Relaxed structures from a DFT study of Ru at the coincidence interface of Cu(111) with C-terminated 3C-SiC(-1-1-1)

They can include metastable forms and reference structures, such as a clean host or a free molecule. Learned potentials proposed many of the starting structures, and made any amorphous part.

A periodic cell (C36Cu90RuSi36), relaxed in r2SCAN with the first 31 atoms held:
163
Lattice="8.8487 2.1895 0 -6.3205 6.5684 0 0 0 24.6943" pbc="T T T"
C 0.001 0.001 20.831
C 5.888 1.471 20.833
C -2.095 2.19 20.832
C 0.859 2.926 20.833
C 3.794 3.65 20.831
C -1.263 5.11 20.837
C 1.683 5.849 20.832
C 4.634 6.554 20.833
C -3.376 7.291 20.832
Si -0.4 1.711 21.481
Si 2.542 2.426 21.503
Si 5.48 3.178 21.503
Si -2.523 3.886 21.495
Si 0.427 4.63 21.495
Si 3.36 5.346 21.503
Si -4.638 6.063 21.481
Si -1.692 6.813 21.495
Si 1.25 7.556 21.481
Cu 0.001 0.001 23.526
Cu -1.202 2.199 23.702
Cu 1.297 2.203 23.661
Cu 3.759 2.185 23.695
Cu 6.296 2.212 23.661
Cu 2.542 4.413 23.695
Cu 5.08 4.353 23.695
Cu -3.814 6.512 23.702
Cu 3.789 6.536 23.661
Cu 1.228 6.618 23.702
Cu -2.509 4.327 23.794
Cu 0.038 4.422 23.794
Cu -1.317 6.581 23.794
Cu 0.05 1.432 1.05
Cu 2.572 1.427 1.092
Cu 5.093 1.461 1.114
Cu -1.219 3.627 1.119
Cu 1.314 3.618 1.106
Cu 3.826 3.63 1.11
Cu 6.359 3.644 1.089
Cu -5.037 5.806 1.052
Cu -2.504 5.809 1.123
Cu 0.03 5.833 1.122
Cu 2.546 5.816 1.089
Cu 5.072 5.81 1.116
Cu 1.296 8.027 1.051
Cu 1.331 0.681 3.133
Cu 7.656 2.883 3.133
Cu 2.588 7.261 3.133
Cu -2.465 2.88 3.166
Cu 0.073 2.869 3.152
Cu 2.601 2.869 3.163
Cu 5.127 2.893 3.165
Cu -3.738 5.066 3.16
Cu -1.198 5.068 3.174
Cu 1.328 5.064 3.162
Cu 3.845 5.067 3.168
Cu -2.456 7.261 3.166
Cu 0.072 7.272 3.158
Cu -1.165 2.126 5.214
Cu 1.367 2.117 5.214
Cu 3.899 2.131 5.225
Cu 6.421 2.138 5.215
Cu -2.436 4.321 5.218
Cu 0.101 4.309 5.221
Cu 2.621 4.31 5.227
Cu 5.145 4.327 5.227
Cu -6.222 6.507 5.206
Cu -3.691 6.512 5.215
Cu -1.156 6.514 5.22
Cu 1.366 6.507 5.214
Cu 3.882 6.511 5.217
Cu 0.127 1.377 7.273
Cu 2.671 1.38 7.288
Cu 5.196 1.385 7.292
Cu 1.4 3.546 7.293
Cu -1.14 3.566 7.272
Cu 3.919 3.564 7.3
Cu 6.437 3.575 7.283
Cu 0.141 5.748 7.277
Cu -4.923 5.769 7.269
Cu -2.384 5.77 7.275
Cu 2.661 5.75 7.279
Cu 5.182 5.769 7.282
Cu 1.393 7.948 7.267
Cu 1.414 0.649 9.338
Cu -2.385 2.839 9.342
Cu 0.134 2.81 9.339
Cu 7.728 2.819 9.327
Cu -3.624 5.042 9.326
Cu -1.092 5 9.335
Cu 1.436 4.976 9.34
Cu 0.181 7.172 9.336
Cu 2.696 7.203 9.332
Cu 2.708 2.805 9.404
Cu 5.215 2.819 9.382
Cu 3.964 5.02 9.352
Cu -2.345 7.205 9.37
Cu -6.19 6.481 11.346
Cu 6.511 1.984 11.374
Cu -1.165 2.078 11.399
Cu 1.356 2.153 11.409
Cu 0.162 4.23 11.435
Cu -2.328 4.323 11.414
Cu 2.766 4.305 11.426
Cu 5.296 4.298 11.445
Cu -1.054 6.368 11.415
Cu 1.508 6.374 11.358
Cu -3.66 6.504 11.373
Cu 4.055 6.514 11.366
Ru 3.978 2.056 11.605
C -1.282 5.129 13.241
C -0.03 0.031 13.319
C 2.955 0.786 13.28
C 5.832 1.495 13.272
C 0.794 2.943 13.272
C 3.764 3.637 13.267
C -4.226 4.409 13.294
C 6.7 4.408 13.266
C 1.659 5.85 13.294
Si -0.461 1.726 13.887
Si 2.472 2.463 13.906
Si 5.456 3.192 13.905
Si -2.546 3.915 13.894
Si 0.395 4.644 13.898
Si 3.349 5.377 13.859
Si -4.661 6.116 13.859
Si -1.709 6.82 13.905
Si 1.235 7.565 13.85
C -0.446 1.723 15.794
C 2.504 2.45 15.802
C 5.458 3.181 15.799
C -2.54 3.912 15.794
C 0.402 4.636 15.796
C 3.359 5.359 15.773
C -4.642 6.107 15.775
C -1.699 6.822 15.799
C 1.236 7.557 15.772
Si 1.241 1.23 16.415
Si 4.194 1.959 16.417
Si 7.146 2.689 16.413
Si -0.858 3.421 16.424
Si 2.091 4.154 16.417
Si 5.043 4.883 16.416
Si -2.966 5.61 16.42
Si -0.014 6.34 16.42
Si 2.934 7.072 16.387
C 1.253 1.224 18.31
C 4.2 1.954 18.311
C 7.153 2.684 18.309
C -0.848 3.417 18.316
C 2.1 4.15 18.311
C 5.05 4.873 18.31
C -2.96 5.601 18.313
C -0.01 6.337 18.313
C 2.94 7.064 18.293
Si 2.938 0.733 18.938
Si 5.888 1.472 18.938
Si -2.109 2.198 18.938
Si 8.84 2.196 18.928
Si 0.841 2.928 18.938
Si 3.785 3.658 18.938
Si -1.272 5.118 18.945
Si 1.676 5.853 18.936
Si 4.623 6.573 18.935

A periodic cell (C36Cu90RuSi36), relaxed in r2SCAN with the first 31 atoms held:
163
Lattice="8.8487 2.1895 0 -6.3205 6.5684 0 0 0 24.6943" pbc="T T T"
C 0.001 0.001 20.831
C 5.888 1.471 20.833
C -2.095 2.19 20.832
C 0.859 2.926 20.833
C 3.794 3.65 20.831
C -1.263 5.11 20.837
C 1.683 5.849 20.832
C 4.634 6.554 20.833
C -3.376 7.291 20.832
Si -0.4 1.711 21.481
Si 2.542 2.426 21.503
Si 5.48 3.178 21.503
Si -2.523 3.886 21.495
Si 0.427 4.63 21.495
Si 3.36 5.346 21.503
Si -4.638 6.063 21.481
Si -1.692 6.813 21.495
Si 1.25 7.556 21.481
Cu 0.001 0.001 23.526
Cu -1.202 2.199 23.702
Cu 1.297 2.203 23.661
Cu 3.759 2.185 23.695
Cu 6.296 2.212 23.661
Cu 2.542 4.413 23.695
Cu 5.08 4.353 23.695
Cu -3.814 6.512 23.702
Cu 3.789 6.536 23.661
Cu 1.228 6.618 23.702
Cu -2.509 4.327 23.794
Cu 0.038 4.422 23.794
Cu -1.317 6.581 23.794
Cu 1.301 8.066 1.048
Cu 0.053 1.472 1.051
Cu 2.575 1.465 1.091
Cu 5.095 1.499 1.108
Cu -1.215 3.665 1.121
Cu 1.318 3.655 1.107
Cu 3.83 3.668 1.109
Cu 6.363 3.684 1.09
Cu -5.034 5.845 1.056
Cu -2.499 5.846 1.12
Cu 5.073 5.848 1.116
Cu 0.033 5.871 1.118
Cu 2.55 5.853 1.089
Cu 1.336 0.756 3.134
Cu 7.662 2.956 3.131
Cu 2.595 7.332 3.134
Cu 0.08 2.942 3.155
Cu 2.609 2.942 3.163
Cu -2.461 2.954 3.165
Cu 5.134 2.965 3.162
Cu -3.73 5.14 3.157
Cu -1.19 5.141 3.17
Cu 1.334 5.136 3.16
Cu 3.85 5.138 3.167
Cu -2.449 7.333 3.162
Cu 0.079 7.346 3.152
Cu 0.107 0.048 5.2
Cu -1.159 2.237 5.212
Cu 1.375 2.231 5.217
Cu 3.91 2.234 5.222
Cu 6.435 2.247 5.214
Cu -2.423 4.428 5.218
Cu 0.106 4.419 5.223
Cu 2.629 4.416 5.226
Cu 5.156 4.432 5.226
Cu -3.682 6.618 5.206
Cu -1.145 6.618 5.214
Cu 1.372 6.614 5.209
Cu 3.895 6.617 5.21
Cu 0.134 1.525 7.272
Cu 2.677 1.519 7.275
Cu 5.215 1.523 7.281
Cu -1.129 3.713 7.293
Cu 1.398 3.698 7.294
Cu 3.93 3.705 7.286
Cu 6.456 3.72 7.284
Cu -4.911 5.906 7.253
Cu -2.372 5.907 7.269
Cu 0.153 5.892 7.287
Cu 2.671 5.891 7.269
Cu 5.193 5.91 7.278
Cu 1.414 8.089 7.266
Cu 1.426 0.803 9.319
Cu 2.695 2.97 9.347
Cu 7.743 2.993 9.332
Cu -3.604 5.223 9.319
Cu 3.977 5.184 9.34
Cu -2.328 7.389 9.341
Cu 0.213 7.365 9.336
Cu 2.732 7.369 9.315
Cu -2.383 3.019 9.353
Cu 0.143 2.994 9.373
Cu 5.23 2.999 9.357
Cu -1.069 5.199 9.366
Cu 1.464 5.155 9.353
Cu 0.161 0.054 11.347
Cu 1.393 2.245 11.375
Cu 6.51 2.22 11.408
Cu -1.167 2.275 11.391
Cu 2.813 4.411 11.411
Cu -2.307 4.56 11.396
Cu 1.576 6.605 11.358
Cu -1.008 6.711 11.415
Cu 4.105 6.673 11.36
Cu -3.588 6.752 11.366
Cu 3.981 2.292 11.464
Cu 5.285 4.455 11.479
Ru 0.251 4.472 11.572
C 3.77 3.636 13.23
C 2.922 0.727 13.298
C 0.783 2.942 13.278
C 6.696 4.358 13.256
C -1.258 5.077 13.256
C 1.622 5.783 13.271
C 4.613 6.561 13.303
C -0.455 8.009 13.251
C 2.497 8.742 13.324
Si -0.465 1.689 13.876
Si 2.494 2.439 13.866
Si 5.447 3.138 13.869
Si -2.551 3.868 13.884
Si 3.344 5.332 13.86
Si -4.664 6.075 13.883
Si -1.707 6.799 13.877
Si 1.226 7.521 13.867
Si 0.39 4.608 14
C -0.448 1.7 15.787
C 2.502 2.432 15.777
C 5.453 3.15 15.775
C -2.543 3.884 15.788
C 3.347 5.339 15.775
C -4.653 6.075 15.794
C -1.702 6.797 15.783
C 1.239 7.523 15.782
C 0.398 4.614 15.855
Si 1.241 1.209 16.407
Si 4.19 1.936 16.403
Si 7.142 2.664 16.403
Si -0.869 3.39 16.437
Si 2.096 4.127 16.43
Si 5.037 4.855 16.404
Si -2.97 5.586 16.415
Si -0.023 6.326 16.436
Si 2.931 7.046 16.405
C 1.252 1.213 18.305
C 4.197 1.94 18.303
C 7.151 2.67 18.303
C -0.853 3.4 18.323
C 2.101 4.134 18.319
C 5.047 4.857 18.303
C -2.961 5.586 18.31
C -0.016 6.327 18.323
C 2.938 7.049 18.304
Si 5.884 1.463 18.938
Si 0.839 2.915 18.941
Si 3.785 3.644 18.938
Si 6.735 4.373 18.938
Si -1.276 5.105 18.948
Si 1.674 5.84 18.94
Si 4.623 6.559 18.935
Si -3.384 7.289 18.935
Si 2.518 8.753 18.927

A periodic cell (C36Cu90RuSi36), relaxed in r2SCAN with the first 31 atoms held:
163
Lattice="8.8487 2.1895 0 -6.3205 6.5684 0 0 0 24.6943" pbc="T T T"
C 0.001 0.001 20.831
C 5.888 1.471 20.833
C -2.095 2.19 20.832
C 0.859 2.926 20.833
C 3.794 3.65 20.831
C -1.263 5.11 20.837
C 1.683 5.849 20.832
C 4.634 6.554 20.833
C -3.376 7.291 20.832
Si -0.4 1.711 21.481
Si 2.542 2.426 21.503
Si 5.48 3.178 21.503
Si -2.523 3.886 21.495
Si 0.427 4.63 21.495
Si 3.36 5.346 21.503
Si -4.638 6.063 21.481
Si -1.692 6.813 21.495
Si 1.25 7.556 21.481
Cu 0.001 0.001 23.526
Cu -1.202 2.199 23.702
Cu 1.297 2.203 23.661
Cu 3.759 2.185 23.695
Cu 6.296 2.212 23.661
Cu 2.542 4.413 23.695
Cu 5.08 4.353 23.695
Cu -3.814 6.512 23.702
Cu 3.789 6.536 23.661
Cu 1.228 6.618 23.702
Cu -2.509 4.327 23.794
Cu 0.038 4.422 23.794
Cu -1.317 6.581 23.794
Cu 0.037 1.445 1.049
Cu -5.05 5.819 1.05
Cu 1.281 8.041 1.049
Cu 2.56 1.437 1.087
Cu 5.081 1.476 1.105
Cu -1.232 3.639 1.119
Cu 1.301 3.628 1.108
Cu 3.811 3.642 1.104
Cu 6.345 3.658 1.091
Cu -2.516 5.821 1.121
Cu 0.016 5.845 1.118
Cu 2.533 5.827 1.087
Cu 5.057 5.822 1.109
Cu 1.306 0.707 3.127
Cu 7.629 2.909 3.128
Cu 0.046 7.296 3.149
Cu 2.562 7.285 3.123
Cu -2.49 2.907 3.164
Cu 0.047 2.893 3.154
Cu 2.575 2.888 3.156
Cu 5.098 2.92 3.159
Cu -3.761 5.091 3.151
Cu -1.223 5.092 3.17
Cu 1.301 5.085 3.156
Cu 3.82 5.09 3.158
Cu -2.476 7.287 3.157
Cu -1.207 2.163 5.215
Cu 1.327 2.152 5.214
Cu 3.861 2.164 5.221
Cu 6.381 2.176 5.202
Cu 0.06 4.344 5.22
Cu 2.583 4.337 5.209
Cu -2.473 4.358 5.22
Cu 5.109 4.363 5.224
Cu -6.26 6.544 5.189
Cu -3.723 6.547 5.196
Cu -1.193 6.545 5.217
Cu 1.324 6.54 5.197
Cu 3.845 6.544 5.199
Cu -4.955 5.823 7.231
Cu 2.606 5.774 7.241
Cu 1.33 8.002 7.238
Cu 0.07 1.418 7.268
Cu 2.62 1.426 7.276
Cu 5.147 1.43 7.279
Cu -1.195 3.614 7.289
Cu 1.334 3.592 7.282
Cu 3.868 3.611 7.286
Cu 6.385 3.63 7.285
Cu -2.428 5.815 7.28
Cu 0.093 5.794 7.278
Cu 5.124 5.819 7.281
Cu 1.363 0.719 9.338
Cu 0.063 2.864 9.345
Cu 7.65 2.883 9.339
Cu -3.655 5.108 9.331
Cu 0.098 7.23 9.341
Ru 2.643 7.254 9.312
Cu -2.458 2.896 9.361
Cu 2.627 2.864 9.359
Cu 5.149 2.875 9.365
Cu 1.372 5.013 9.351
Cu 3.906 5.047 9.359
Cu -1.148 5.063 9.356
Cu -2.402 7.278 9.36
Cu 6.405 2.026 11.393
Cu -1.261 2.113 11.4
Cu 1.28 2.185 11.404
Cu -2.387 4.397 11.43
Cu 1.485 6.404 11.396
Cu -6.249 6.497 11.378
Cu -1.1 6.474 11.45
Cu -3.678 6.631 11.386
Cu 4.014 6.582 11.383
Cu 3.885 2.143 11.49
Cu 0.09 4.283 11.453
Cu 2.703 4.309 11.457
Cu 5.181 4.317 11.49
C 3.778 3.659 13.24
C -1.275 5.117 13.239
C -0.015 0.02 13.346
C 2.942 0.754 13.283
C 5.885 1.456 13.284
C 0.811 2.939 13.275
C -4.218 4.395 13.299
C 6.711 4.39 13.276
C 1.672 5.839 13.314
Si -0.445 1.714 13.888
Si 2.504 2.451 13.872
Si 5.462 3.16 13.877
Si -2.542 3.902 13.894
Si 0.408 4.638 13.904
Si 3.364 5.367 13.881
Si -4.649 6.1 13.884
Si -1.702 6.82 13.89
Si 1.255 7.549 13.888
C -0.438 1.718 15.797
C 2.516 2.446 15.781
C 5.464 3.169 15.783
C -2.534 3.903 15.794
C 0.406 4.63 15.8
C 3.365 5.356 15.789
C -4.638 6.093 15.796
C -1.694 6.815 15.791
C 1.253 7.547 15.799
Si 1.252 1.226 16.409
Si 4.201 1.953 16.408
Si 7.153 2.683 16.412
Si -0.853 3.414 16.426
Si 2.098 4.146 16.414
Si 5.049 4.872 16.413
Si -2.959 5.603 16.42
Si -0.009 6.334 16.422
Si 2.943 7.063 16.411
C 1.259 1.223 18.308
C 4.204 1.95 18.307
C 7.157 2.681 18.309
C -0.844 3.413 18.318
C 2.103 4.144 18.311
C 5.056 4.867 18.31
C -2.954 5.596 18.315
C -0.009 6.333 18.316
C 2.946 7.059 18.309
Si -0.004 0.005 18.927
Si 2.942 0.729 18.936
Si 5.891 1.469 18.936
Si -2.105 2.194 18.938
Si 0.844 2.925 18.938
Si 3.788 3.653 18.936
Si -1.268 5.114 18.946
Si 1.679 5.848 18.937
Si 4.629 6.567 18.937

A periodic cell (C36Cu90RuSi36), relaxed in r2SCAN with the first 31 atoms held:
163
Lattice="8.8487 2.1895 0 -6.3205 6.5684 0 0 0 24.6943" pbc="T T T"
C 0.001 0.001 20.831
C 5.888 1.471 20.833
C -2.095 2.19 20.832
C 0.859 2.926 20.833
C 3.794 3.65 20.831
C -1.263 5.11 20.837
C 1.683 5.849 20.832
C 4.634 6.554 20.833
C -3.376 7.291 20.832
Si -0.4 1.711 21.481
Si 2.542 2.426 21.503
Si 5.48 3.178 21.503
Si -2.523 3.886 21.495
Si 0.427 4.63 21.495
Si 3.36 5.346 21.503
Si -4.638 6.063 21.481
Si -1.692 6.813 21.495
Si 1.25 7.556 21.481
Cu 0.001 0.001 23.526
Cu -1.202 2.199 23.702
Cu 1.297 2.203 23.661
Cu 3.759 2.185 23.695
Cu 6.296 2.212 23.661
Cu 2.542 4.413 23.695
Cu 5.08 4.353 23.695
Cu -3.814 6.512 23.702
Cu 3.789 6.536 23.661
Cu 1.228 6.618 23.702
Cu -2.509 4.327 23.794
Cu 0.038 4.422 23.794
Cu -1.317 6.581 23.794
Cu 0.019 1.455 1.049
Cu -5.066 5.831 1.049
Cu 1.266 8.047 1.049
Cu 2.542 1.45 1.09
Cu 5.062 1.483 1.11
Cu -1.248 3.647 1.119
Cu 1.285 3.639 1.11
Cu 3.796 3.651 1.107
Cu 6.329 3.666 1.091
Cu -2.535 5.832 1.119
Cu 2.516 5.838 1.09
Cu 5.04 5.832 1.111
Cu 0.001 5.854 1.119
Cu 1.27 0.728 3.129
Cu 7.596 2.921 3.129
Cu 2.535 7.303 3.129
Cu -2.525 2.923 3.161
Cu 0.016 2.91 3.152
Cu 2.547 2.911 3.164
Cu 5.069 2.936 3.165
Cu -3.796 5.109 3.154
Cu -1.255 5.111 3.164
Cu 1.274 5.106 3.16
Cu 3.787 5.108 3.166
Cu -2.516 7.305 3.16
Cu 0.014 7.313 3.152
Cu -1.254 2.185 5.203
Cu 1.281 2.186 5.216
Cu 3.817 2.192 5.229
Cu 6.337 2.196 5.215
Cu -2.522 4.383 5.208
Cu 0.014 4.372 5.209
Cu 2.537 4.372 5.23
Cu 5.064 4.39 5.229
Cu -6.307 6.57 5.198
Cu -3.781 6.576 5.203
Cu -1.245 6.573 5.208
Cu 1.284 6.57 5.203
Cu 3.8 6.572 5.216
Cu 0.009 1.456 7.262
Cu 2.551 1.471 7.28
Cu 5.088 1.458 7.288
Cu -1.26 3.635 7.26
Cu 1.272 3.64 7.288
Cu 3.809 3.65 7.299
Cu 6.326 3.651 7.281
Cu 0.037 5.836 7.258
Cu 2.55 5.831 7.28
Cu -5.04 5.85 7.261
Cu -2.518 5.858 7.258
Cu 5.068 5.853 7.288
Cu 1.29 8.026 7.262
Cu 1.278 0.744 9.332
Cu -0.006 2.891 9.348
Cu 7.596 2.913 9.332
Ru -1.244 5.114 9.339
Cu -3.786 5.151 9.348
Cu 0.061 7.295 9.347
Cu 2.561 7.3 9.332
Cu -2.551 2.918 9.365
Cu 2.547 2.923 9.366
Cu 5.075 2.922 9.367
Cu 1.312 5.077 9.363
Cu 3.814 5.11 9.367
Cu -2.492 7.343 9.363
Cu 6.342 2.099 11.39
Cu -1.36 2.162 11.385
Cu 1.2 2.235 11.39
Cu 1.369 6.484 11.383
Cu -6.304 6.57 11.35
Cu 3.895 6.622 11.388
Cu -3.741 6.69 11.384
Cu 3.791 2.219 11.486
Cu -0.022 4.32 11.469
Cu 2.582 4.388 11.484
Cu 5.071 4.355 11.487
Cu -2.534 4.455 11.47
Cu -1.169 6.566 11.47
C 3.795 3.651 13.243
C 0.002 0.003 13.334
C 2.956 0.75 13.289
C 0.825 2.936 13.278
C -4.189 4.392 13.281
C 6.726 4.376 13.285
C -1.261 5.111 13.253
C 1.701 5.828 13.288
C -0.421 8.006 13.278
Si -0.429 1.703 13.88
Si 2.516 2.446 13.874
Si 5.478 3.147 13.873
Si -2.523 3.885 13.901
Si 0.431 4.632 13.902
Si 3.389 5.361 13.874
Si -4.63 6.094 13.88
Si -1.693 6.816 13.901
Si 1.273 7.536 13.88
C -0.424 1.71 15.793
C 2.527 2.442 15.782
C 5.476 3.159 15.782
C -2.521 3.897 15.798
C 0.419 4.627 15.798
C 3.38 5.354 15.783
C -4.627 6.086 15.793
C -1.683 6.809 15.797
C 1.265 7.538 15.793
Si 1.264 1.22 16.408
Si 4.211 1.948 16.411
Si 7.165 2.675 16.408
Si -0.839 3.407 16.423
Si 2.111 4.142 16.412
Si 5.061 4.864 16.411
Si -2.95 5.597 16.423
Si 0.002 6.33 16.423
Si 2.954 7.059 16.408
C 1.266 1.219 18.308
C 4.21 1.946 18.309
C 7.164 2.677 18.307
C -0.837 3.409 18.316
C 2.11 4.143 18.309
C 5.062 4.863 18.309
C -2.949 5.592 18.316
C -0.002 6.33 18.316
C 2.952 7.056 18.307
Si 0.002 0.001 18.926
Si 5.897 1.466 18.936
Si -2.099 2.191 18.937
Si 0.851 2.922 18.937
Si 3.794 3.651 18.935
Si -1.262 5.11 18.945
Si 1.684 5.846 18.937
Si 4.635 6.564 18.936
Si -3.373 7.294 18.937

A periodic cell (C36Cu90RuSi36), relaxed in r2SCAN with the first 31 atoms held:
163
Lattice="8.8487 2.1895 0 -6.3205 6.5684 0 0 0 24.6943" pbc="T T T"
C 0.001 0.001 20.831
C 5.888 1.471 20.833
C -2.095 2.19 20.832
C 0.859 2.926 20.833
C 3.794 3.65 20.831
C -1.263 5.11 20.837
C 1.683 5.849 20.832
C 4.634 6.554 20.833
C -3.376 7.291 20.832
Si -0.4 1.711 21.481
Si 2.542 2.426 21.503
Si 5.48 3.178 21.503
Si -2.523 3.886 21.495
Si 0.427 4.63 21.495
Si 3.36 5.346 21.503
Si -4.638 6.063 21.481
Si -1.692 6.813 21.495
Si 1.25 7.556 21.481
Cu 0.001 0.001 23.526
Cu -1.202 2.199 23.702
Cu 1.297 2.203 23.661
Cu 3.759 2.185 23.695
Cu 6.296 2.212 23.661
Cu 2.542 4.413 23.695
Cu 5.08 4.353 23.695
Cu -3.814 6.512 23.702
Cu 3.789 6.536 23.661
Cu 1.228 6.618 23.702
Cu -2.509 4.327 23.794
Cu 0.038 4.422 23.794
Cu -1.317 6.581 23.794
Cu -5.089 5.846 1.045
Cu 0.002 1.469 1.051
Cu 2.524 1.465 1.089
Cu 5.044 1.499 1.107
Cu -1.265 3.665 1.119
Cu 1.269 3.654 1.109
Cu 3.779 3.668 1.108
Cu 6.311 3.682 1.089
Cu -2.552 5.847 1.118
Cu 5.024 5.85 1.106
Cu -0.018 5.869 1.119
Cu 2.498 5.851 1.087
Cu 1.247 8.063 1.05
Cu 1.239 0.754 3.127
Cu -0.017 2.94 3.147
Cu 7.562 2.953 3.128
Cu -3.835 5.143 3.148
Cu 2.494 7.329 3.127
Cu 2.514 2.941 3.16
Cu -2.558 2.956 3.156
Cu 5.035 2.963 3.163
Cu -1.291 5.143 3.164
Cu 1.238 5.135 3.159
Cu 3.759 5.14 3.158
Cu -2.547 7.332 3.163
Cu -0.022 7.343 3.154
Cu -1.305 2.232 5.196
Cu 1.233 2.226 5.202
Cu 3.764 2.236 5.226
Cu 6.288 2.241 5.214
Cu 8.809 2.23 5.191
Cu -2.579 4.433 5.202
Cu -0.04 4.417 5.205
Cu 2.496 4.418 5.213
Cu 5.017 4.432 5.224
Cu -3.833 6.619 5.211
Cu -1.296 6.614 5.22
Cu 1.225 6.608 5.212
Cu 3.743 6.615 5.209
Cu -0.056 1.499 7.238
Cu -1.349 3.719 7.245
Cu 1.23 3.708 7.247
Cu 2.483 1.528 7.279
Cu 5.02 1.519 7.288
Cu 3.754 3.708 7.293
Cu 6.271 3.713 7.279
Cu -5.112 5.9 7.261
Cu -2.582 5.916 7.278
Cu -0.049 5.88 7.283
Cu 2.478 5.887 7.278
Cu 4.993 5.911 7.278
Cu 1.213 8.074 7.266
Cu 1.21 0.804 9.339
Ru -0.093 2.983 9.31
Cu 7.504 2.958 9.334
Cu -3.866 5.217 9.342
Cu -1.365 5.205 9.349
Cu -0.044 7.347 9.342
Cu 2.476 7.364 9.337
Cu -2.652 3.01 9.354
Cu 2.475 3.002 9.371
Cu 5.002 2.992 9.364
Cu 1.204 5.172 9.362
Cu 3.716 5.183 9.363
Cu -2.57 7.406 9.353
Cu -0.054 0.088 11.354
Cu -1.463 2.246 11.38
Cu 6.25 2.168 11.395
Cu 1.092 2.367 11.422
Cu -0.204 4.472 11.431
Cu 1.26 6.594 11.399
Cu -1.313 6.661 11.439
Cu 3.796 6.698 11.399
Cu -3.832 6.778 11.385
Cu 3.693 2.319 11.478
Cu 4.945 4.436 11.478
Cu -2.641 4.525 11.452
Cu 2.432 4.492 11.499
C 3.81 3.638 13.246
C -1.246 5.099 13.239
C 0.854 2.906 13.334
C -4.179 4.376 13.272
C 6.748 4.36 13.294
C 1.712 5.809 13.27
C -6.301 6.551 13.33
C -3.344 7.302 13.291
C -0.402 7.998 13.282
Si -0.412 1.681 13.889
Si 2.542 2.427 13.894
Si 5.495 3.138 13.877
Si -2.504 3.874 13.892
Si 0.439 4.614 13.895
Si 3.401 5.346 13.873
Si -4.615 6.078 13.88
Si -1.669 6.797 13.899
Si 1.289 7.521 13.88
C -0.413 1.695 15.8
C 2.546 2.429 15.796
C 5.487 3.149 15.785
C -2.512 3.887 15.792
C 0.43 4.617 15.796
C 3.389 5.343 15.78
C -4.615 6.076 15.792
C -1.671 6.799 15.797
C 1.276 7.524 15.791
Si 1.276 1.21 16.412
Si 4.226 1.937 16.418
Si 7.175 2.663 16.411
Si -0.83 3.397 16.42
Si 2.12 4.132 16.413
Si 5.072 4.855 16.41
Si -2.938 5.586 16.421
Si 0.013 6.317 16.423
Si 2.965 7.048 16.408
C 1.273 1.212 18.31
C 4.218 1.94 18.313
C 7.17 2.67 18.309
C -0.831 3.403 18.315
C 2.116 4.137 18.31
C 5.068 4.858 18.308
C -2.942 5.587 18.315
C 0.005 6.324 18.317
C 2.959 7.05 18.307
Si 5.903 1.46 18.938
Si -2.094 2.185 18.936
Si 0.856 2.917 18.937
Si 3.8 3.645 18.936
Si -1.257 5.105 18.945
Si 1.69 5.84 18.937
Si -6.313 6.564 18.928
Si 4.641 6.559 18.936
Si -3.366 7.289 18.938
